Relaxed point defects in Y2WO6 (P2/c)

Each is one defect in a periodic cell, named by the atoms that it adds and removes. Nearby atoms may have rearranged, and its site needn't be the most stable one. Unless it was free, the lattice is the bulk crystal's, which may come from another functional.

V in place of one Y atom (O48VW8Y15, charge -1, atomic moments summing to 2.8 μB), loosely relaxed in r2SCAN:
72
Lattice="7.6215 -5.3386 0.0032 7.6215 5.3386 0.0032 -2.8408 0 11.0023" pbc="T T T"
O 6.468 -3.523 0.532
O 6.443 1.83 0.522
O 2.35 0.298 0.636
O 10.049 0.201 0.766
Y 5.183 -1.699 0.867
Y 5.156 3.659 0.868
O 10.664 2.969 1.127
W 9.052 -1.344 1.226
O 7.264 -0.794 1.222
W 9.021 4.12 1.199
O 7.236 4.596 1.248
O 10.74 -2.265 1.399
O 8.574 -2.751 2.532
O 4.791 -0.206 2.497
O 12.439 -0.185 2.532
O 8.585 2.618 2.492
Y 6.93 -4.352 2.748
Y 6.971 0.963 2.713
Y 3.12 1.305 2.717
Y 10.707 1.289 2.739
O 5.248 -2.744 2.994
O 1.467 -0.194 2.968
O 9.031 -0.177 3.018
O 5.292 2.593 3.03
W 4.839 -1.304 4.254
O 6.594 -0.758 4.263
W 4.852 4.03 4.254
O 6.61 4.591 4.279
O 3.168 -2.463 4.366
O 3.183 2.865 4.382
Y 8.709 -1.67 4.635
Y 8.694 3.652 4.612
O 3.733 0.134 4.727
O 11.338 0.121 4.731
O 7.365 -3.489 4.987
O 7.372 1.829 4.979
O 5.046 -1.847 6.026
O 5.052 3.499 6.038
O 1.01 -0.167 6.285
O 8.65 -0.16 6.307
Y 3.718 -3.677 6.363
Y 3.715 1.68 6.367
O 9.23 -2.888 6.648
O 9.237 2.441 6.643
O 5.805 -4.585 6.739
O 5.804 0.756 6.745
W 7.572 -4.035 6.761
W 7.567 1.299 6.75
O 3.34 0.197 7.991
O 10.987 0.176 8.015
O 7.149 2.744 8.009
O 7.137 -2.636 8.052
Y 1.667 -1.295 8.264
Y 9.245 -1.341 8.326
Y 5.485 -0.986 8.282
Y 5.478 4.377 8.258
O 3.807 -2.578 8.483
O 0.002 0.214 8.528
O 7.589 0.199 8.514
O 3.753 2.75 8.52
O 5.227 -4.467 9.704
W 3.424 -4.042 9.745
O 5.128 0.752 9.752
W 3.332 1.288 9.76
V 7.092 -3.766 9.924
O 1.74 -2.937 9.866
O 1.611 2.326 9.891
Y 7.215 1.694 10.139
O 2.349 -0.221 10.226
O 9.976 -0.196 10.235
O 5.918 3.533 10.443
O 6.098 -1.938 10.495

V in place of one Y atom (O48VW8Y15, charge +1, atomic moments summing to 1 μB), loosely relaxed in r2SCAN:
72
Lattice="7.6215 -5.3386 0.0032 7.6215 5.3386 0.0032 -2.8408 0 11.0023" pbc="T T T"
O 6.512 -3.533 0.505
O 2.411 0.474 0.473
O 6.407 1.838 0.503
O 10.033 0.193 0.744
Y 5.2 -1.709 0.865
Y 5.145 3.684 0.86
O 3.042 -2.334 1.138
W 9.071 -1.355 1.234
O 7.294 -0.815 1.16
O 7.241 4.609 1.217
W 8.969 4.022 1.262
O 10.765 -2.208 1.475
O 8.522 2.606 2.409
O 8.59 -2.744 2.545
O 4.812 -0.198 2.49
O 12.48 -0.175 2.527
Y 6.924 -4.325 2.737
Y 6.927 0.91 2.727
Y 3.18 1.347 2.742
Y 10.756 1.25 2.728
O 1.557 -0.22 2.84
O 5.254 -2.746 2.981
O 9.028 -0.169 3.001
O 5.314 2.595 3.036
O 3.148 -2.484 4.325
W 4.821 -1.316 4.252
O 6.579 -0.772 4.28
W 4.892 4.027 4.269
O 6.653 4.603 4.261
O 3.209 2.868 4.399
Y 8.738 -1.639 4.641
O 3.694 0.113 4.723
O 11.364 0.111 4.719
Y 8.717 3.683 4.663
O 7.357 -3.457 4.97
O 7.407 1.846 4.961
O 5.009 -1.866 6.016
O 5.082 3.497 6.045
O 0.95 -0.158 6.341
O 8.683 -0.122 6.318
Y 3.685 -3.704 6.358
Y 3.709 1.682 6.363
O 9.238 2.484 6.636
O 5.804 -4.594 6.742
W 7.535 -3.987 6.722
O 9.224 -2.881 6.651
O 5.81 0.765 6.715
W 7.569 1.317 6.74
O 7.106 -2.611 8.012
O 3.336 0.196 7.984
O 10.998 0.173 8.045
O 7.154 2.756 8.014
Y 5.479 -0.988 8.227
Y 9.201 -1.352 8.341
Y 1.668 -1.284 8.279
Y 5.464 4.371 8.266
O 3.798 -2.582 8.49
O 7.562 0.199 8.501
O -0.022 0.301 8.616
O 3.682 2.748 8.591
O 5.266 -4.471 9.67
W 3.429 -4.035 9.736
O 5.12 0.711 9.765
W 3.358 1.253 9.766
O 1.757 -2.947 9.87
O 1.44 2.274 9.924
V -0.458 1.477 10.037
Y 7.234 1.689 10.121
O 2.33 -0.223 10.229
O 9.969 -0.17 10.236
O 6.214 -2.121 10.531
O 5.963 3.561 10.459

V in place of one Y atom (O48VW8Y15, charge -4), loosely relaxed in r2SCAN:
72
Lattice="7.6215 -5.3386 0.0032 7.6215 5.3386 0.0032 -2.8408 0 11.0023" pbc="T T T"
O 6.427 1.827 0.54
O 6.451 -3.53 0.55
O 2.345 0.313 0.564
O 10.077 0.188 0.746
Y 5.189 -1.721 0.848
Y 5.158 3.657 0.85
O 10.695 2.96 1.122
W 9.065 -1.362 1.21
O 7.27 -0.811 1.186
W 8.999 4.091 1.194
O 7.21 4.599 1.257
O 10.77 -2.307 1.385
O 8.58 -2.775 2.516
O 4.802 -0.2 2.469
O 12.442 -0.178 2.516
O 8.588 2.586 2.486
Y 6.943 -4.357 2.733
Y 6.973 0.954 2.697
Y 3.129 1.293 2.71
Y 10.712 1.281 2.72
O 5.252 -2.756 2.998
O 1.469 -0.195 2.969
O 9.036 -0.191 2.999
O 5.312 2.579 3.035
W 4.843 -1.313 4.25
O 6.612 -0.761 4.232
W 4.857 4.026 4.251
O 6.626 4.59 4.263
O 3.152 -2.482 4.356
O 3.174 2.838 4.366
Y 8.719 -1.68 4.633
Y 8.693 3.647 4.619
O 3.726 0.126 4.721
O 11.323 0.116 4.726
O 7.399 1.832 4.946
O 7.397 -3.48 4.953
O 5.036 -1.858 6.036
O 5.036 3.499 6.062
O 0.969 -0.205 6.314
O 8.655 -0.168 6.299
Y 3.715 -3.686 6.359
Y 3.73 1.682 6.357
O 9.277 -2.878 6.624
O 9.263 2.459 6.631
W 7.578 1.3 6.748
O 5.781 -4.591 6.754
W 7.565 -4.027 6.762
O 5.793 0.755 6.751
O 7.145 -2.588 7.982
O 3.343 0.179 7.964
O 10.99 0.157 7.985
O 7.149 2.774 8
Y 9.23 -1.355 8.327
Y 1.669 -1.299 8.274
Y 5.483 -0.985 8.271
Y 5.462 4.386 8.26
O 3.814 -2.571 8.48
O 7.579 0.193 8.519
O 3.741 2.75 8.527
O 0.026 0.325 8.596
O 5.264 -4.439 9.713
W 3.423 -4.059 9.737
O 5.133 0.725 9.745
W 3.318 1.281 9.752
O 1.705 -2.939 9.865
O 1.562 2.306 9.901
V 7.051 -3.819 10.017
Y 7.197 1.695 10.137
O 2.335 -0.245 10.22
O 9.942 -0.235 10.216
O 6.211 -2.021 10.436
O 5.913 3.54 10.4
